Relaxed structures: Pnma GeSe(001) on Fm-3m SrO(100)

1 cell of GeSe(001) on 3 of SrO(100), with [010] along [011]; the film is strained by +0.2% and −3.8% in the plane and +3.0% along its normal. The learned potential PET-MAD placed the film on the substrate, for up to three pairs of terminations. DFT then relaxed up to 6 Å on each side of the interface, with the rest of the substrate held and the rest of the film rigid, and the same atoms of each slab alone.

The interface (20 Ge, 21 O, 20 Se and 21 Sr atoms), relaxed in r2SCAN+rVV10:
82
Lattice="3.6408 0 0 0 10.9224 0 0 0 56" pbc="T T F"
Sr 3.64 0 7.204
Sr 3.64 3.641 7.204
Sr 3.64 7.282 7.204
O 1.819 1.816 7.275
O 1.819 5.457 7.275
O 1.819 9.098 7.275
O 3.639 0.001 9.756
Sr 1.821 1.822 9.754
O 3.639 3.642 9.756
Sr 1.821 5.463 9.754
O 3.639 7.283 9.756
Sr 1.821 9.104 9.754
Sr 0 0 12.336
O 1.82 1.82 12.336
Sr 0 3.641 12.336
O 1.82 5.461 12.336
Sr 0 7.282 12.336
O 1.82 9.102 12.336
O 0 0 14.91
Sr 1.82 1.82 14.91
O 0 3.641 14.91
Sr 1.82 5.461 14.91
O 0 7.282 14.91
Sr 1.82 9.102 14.91
Sr 0 0 17.485
O 1.82 1.82 17.485
Sr 0 3.641 17.485
O 1.82 5.461 17.485
Sr 0 7.282 17.485
O 1.82 9.102 17.485
O 0.006 0.009 20.029
Sr 1.825 1.784 20.04
Sr 1.827 9.132 20.018
O 0.006 3.683 20.112
Sr 1.827 5.468 20.093
O 0.008 7.238 20.119
O 1.841 9.128 22.395
O 1.829 1.779 22.481
Sr 0.008 3.435 22.65
Sr 0.019 7.535 22.69
Sr 0.006 10.908 22.722
O 1.835 5.421 22.866
Ge 1.846 5.675 24.727
Se 0.103 9.111 25.487
Se 0.021 4.259 25.59
Ge 1.922 7.771 26.501
Ge 2.327 1.251 27.34
Se 2.284 9.971 28.717
Se 0.508 2.242 28.776
Ge 0.514 4.841 29.136
Ge 0.476 10.352 30.448
Se 2.334 4.62 30.88
Se 0.498 7.831 31.004
Ge 2.318 2.112 31.502
Ge 2.319 7.571 32.742
Se 0.496 2.372 33.238
Se 2.315 10.066 33.368
Ge 0.496 4.862 33.85
Ge 0.495 10.325 35.1
Se 2.318 4.603 35.585
Se 0.498 7.831 35.712
Ge 2.318 2.112 36.21
Ge 2.319 7.571 37.45
Se 0.496 2.372 37.946
Se 2.315 10.066 38.076
Ge 0.496 4.862 38.558
Ge 0.495 10.325 39.808
Se 2.318 4.603 40.293
Se 0.498 7.831 40.42
Ge 2.318 2.112 40.918
Ge 2.319 7.571 42.158
Se 0.496 2.372 42.654
Se 2.315 10.066 42.784
Ge 0.493 4.849 43.355
Ge 0.495 10.382 44.499
Se 2.314 4.566 45.075
Se 0.499 7.859 45.158
Ge 2.314 2.068 45.739
Ge 2.319 7.558 46.863
Se 0.493 2.476 47.445
Se 2.32 10.132 47.35
Ge 0.498 0.239 48.745

The strained slab of Pnma GeSe(001) alone (20 Ge and 20 Se atoms), relaxed in r2SCAN+rVV10:
40
Lattice="3.6408 0 0 0 10.9224 0 0 0 38.4" pbc="T T F"
Ge 0.531 5.689 7.337
Se 0.53 7.946 8.586
Se 2.352 4.709 8.767
Ge 2.351 2.12 9.191
Ge 2.35 7.539 10.312
Se 0.53 2.397 10.904
Se 2.35 10.04 10.92
Ge 0.53 4.956 11.543
Ge 0.53 10.325 12.659
Se 2.351 4.624 13.26
Se 0.532 7.848 13.37
Ge 2.351 2.13 13.868
Ge 2.352 7.588 15.108
Se 0.529 2.389 15.604
Se 2.348 10.083 15.734
Ge 0.529 4.88 16.216
Ge 0.528 10.343 17.466
Se 2.351 4.62 17.951
Se 0.532 7.848 18.078
Ge 2.351 2.13 18.576
Ge 2.352 7.588 19.816
Se 0.529 2.389 20.312
Se 2.348 10.083 20.442
Ge 0.529 4.88 20.924
Ge 0.528 10.343 22.174
Se 2.351 4.62 22.659
Se 0.532 7.848 22.786
Ge 2.351 2.13 23.284
Ge 2.352 7.588 24.524
Se 0.529 2.389 25.02
Se 2.348 10.083 25.15
Ge 0.526 4.866 25.721
Ge 0.528 10.4 26.865
Se 2.348 4.583 27.441
Se 0.532 7.876 27.524
Ge 2.347 2.086 28.106
Ge 2.352 7.576 29.229
Se 2.353 10.15 29.716
Se 0.526 2.494 29.811
Ge 0.532 0.257 31.111
